Relaxed structures from a DFT study of perovskite SrTiO3 with 4 Ba for Sr in 8 formula units; one quasi-random cell, (001) film at +3% biaxial strain

They can include metastable forms, forms that only their symmetry keeps from distorting, and reference structures, such as a clean host or a free molecule. Many lattices were held, and may come from another functional. Learned potentials proposed many of the starting structures, and made any amorphous part.

A crystal, started in the perovskite structure (BaSrTi2O6), loosely relaxed in PBEsol while clamped as a (001) film:
{"group": "Pm", "cell": {"a": 8.118, "b": 7.698, "c": 8.118, "beta": 90.0}, "sites": [["Ba", "1a", 0.4932, 0, 0.504], ["Ba", "1a", 0.4935, 0, 0.0037], ["Ba", "1b", 0.4921, 0.5, 0.5042], ["Ba", "1b", 0.994, 0.5, 0.4977], ["O", "1a", 0.257, 0, 0.7658], ["O", "1a", 0.2605, 0, 0.2558], ["O", "1a", 0.7581, 0, 0.237], ["O", "1a", 0.7604, 0, 0.7442], ["O", "1b", 0.2524, 0.5, 0.2595], ["O", "1b", 0.2539, 0.5, 0.762], ["O", "1b", 0.7641, 0.5, 0.7438], ["O", "1b", 0.7673, 0.5, 0.2383], ["O", "2c", 0.0067, 0.2456, 0.7557], ["O", "2c", 0.0079, 0.2422, 0.2469], ["O", "2c", 0.2466, 0.2455, 0.5131], ["O", "2c", 0.2489, 0.2558, 0.0096], ["O", "2c", 0.5109, 0.2577, 0.245], ["O", "2c", 0.5113, 0.2548, 0.7563], ["O", "2c", 0.7554, 0.2457, 0.4884], ["O", "2c", 0.7593, 0.2521, 0.9923], ["Sr", "1a", 0.9853, 0, 0.4967], ["Sr", "1a", 0.986, 0, 0.9976], ["Sr", "1b", 0.4821, 0.5, 0.0033], ["Sr", "1b", 0.9877, 0.5, 0.9972], ["Ti", "2c", 0.232, 0.2487, 0.7434], ["Ti", "2c", 0.2329, 0.2493, 0.2374], ["Ti", "2c", 0.7385, 0.2508, 0.2578], ["Ti", "2c", 0.7391, 0.251, 0.7648]]}

A crystal, started in the perovskite structure (4 Ba, 24 O, 4 Sr and 8 Ti atoms), loosely relaxed in PBEsol while clamped as a (001) film:
40
Lattice="8.1184 0 0 0 8.1184 0 -0.0007 -0.0001 7.7053" pbc="T T T"
O 2.055 2.03 0.015
O 6.212 2.094 0.016
Ba 3.993 4.036 0.017
Ba 8.074 4.063 0.017
O 2.055 6.11 0.015
O 6.219 6.191 0.015
Sr 3.912 8.077 0.016
Sr 8.019 8.096 0.014
O 6.168 0.074 1.923
Ti 6 1.915 1.932
O 4.153 1.996 1.898
Ti 5.996 6.03 1.938
O 4.148 6.148 1.887
Ti 1.888 6.218 1.941
O 2.017 8.096 1.899
O 0.058 2.018 1.993
Ti 1.885 2.108 1.959
O 2.001 4.007 1.976
O 6.134 4.166 1.978
O 0.063 6.146 1.987
O 2.103 2 3.873
O 6.163 2.087 3.868
Ba 4 4.034 3.867
Sr 8 4.03 3.87
O 2.106 6.138 3.862
O 6.157 6.211 3.867
Ba 4.005 8.101 3.867
Sr 8.006 8.1 3.869
O 0.061 2.032 5.746
O 0.061 6.161 5.746
O 2.013 0.045 5.837
O 6.166 0.081 5.813
Ti 1.889 1.903 5.798
Ti 6 1.92 5.805
O 4.149 2.009 5.839
O 1.997 4.135 5.759
O 6.132 4.17 5.758
Ti 1.887 6.011 5.775
Ti 5.996 6.034 5.799
O 4.147 6.161 5.847

A crystal, started in the perovskite structure (BaSrTi2O6), relaxed in PBEsol while clamped as a (001) film:
{"group": "Ama2", "cell": {"a": 7.702, "b": 11.481, "c": 11.481}, "sites": [["Ba", "4b", 0.25, 0.0004, 0.4891], ["Ba", "4b", 0.25, 0.2498, 0.2401], ["O", "4b", 0.25, 0.0029, 0.251], ["O", "4b", 0.25, 0.246, 0.0057], ["O", "4b", 0.25, 0.2526, 0.5018], ["O", "4b", 0.25, 0.4978, 0.2568], ["O", "8c", 0.0035, 0.1241, 0.8784], ["O", "8c", 0.0054, 0.3674, 0.874], ["O", "8c", 0.0055, 0.1227, 0.629], ["O", "8c", 0.0067, 0.3793, 0.6238], ["Sr", "4b", 0.25, 0.2514, 0.732], ["Sr", "4b", 0.25, 0.4993, 0.4839], ["Ti", "4a", 0, 0, 0.229], ["Ti", "4a", 0, 0, 0.7349], ["Ti", "8c", 0.0015, 0.2465, 0.9817]]}

A crystal, started in the perovskite structure (BaSrTi2O6), relaxed in r2SCAN+rVV10 while clamped as a (001) film:
{"group": "Ama2", "cell": {"a": 7.722, "b": 11.508, "c": 11.508}, "sites": [["Ba", "4b", 0.25, 0.0004, 0.4896], ["Ba", "4b", 0.25, 0.2499, 0.2404], ["O", "4b", 0.25, 0.0023, 0.2498], ["O", "4b", 0.25, 0.2455, 0.0046], ["O", "4b", 0.25, 0.253, 0.5015], ["O", "4b", 0.25, 0.4984, 0.2565], ["O", "8c", 0.0034, 0.1242, 0.8785], ["O", "8c", 0.0053, 0.1224, 0.6292], ["O", "8c", 0.0054, 0.3668, 0.8738], ["O", "8c", 0.0063, 0.3798, 0.6234], ["Sr", "4b", 0.25, 0.2509, 0.7336], ["Sr", "4b", 0.25, 0.4994, 0.4852], ["Ti", "4a", 0, 0, 0.2287], ["Ti", "4a", 0, 0, 0.7351], ["Ti", "8c", 0.0014, 0.2462, 0.9817]]}

A crystal, started in the perovskite structure (BaSrTi2O6), relaxed in LDA while clamped as a (001) film:
{"group": "Ama2", "cell": {"a": 7.64, "b": 11.365, "c": 11.365}, "sites": [["Ba", "4b", 0.25, 0.0003, 0.4897], ["Ba", "4b", 0.25, 0.2498, 0.2407], ["O", "4b", 0.25, 0.0028, 0.2504], ["O", "4b", 0.25, 0.2458, 0.0053], ["O", "4b", 0.25, 0.2525, 0.5014], ["O", "4b", 0.25, 0.4981, 0.2565], ["O", "8c", 0.0034, 0.1236, 0.8777], ["O", "8c", 0.0054, 0.1234, 0.6281], ["O", "8c", 0.0056, 0.3681, 0.8731], ["O", "8c", 0.0068, 0.3788, 0.6229], ["Sr", "4b", 0.25, 0.2514, 0.733], ["Sr", "4b", 0.25, 0.4994, 0.4849], ["Ti", "4a", 0, 0, 0.2303], ["Ti", "4a", 0, 0, 0.7361], ["Ti", "8c", 0.0014, 0.2466, 0.983]]}
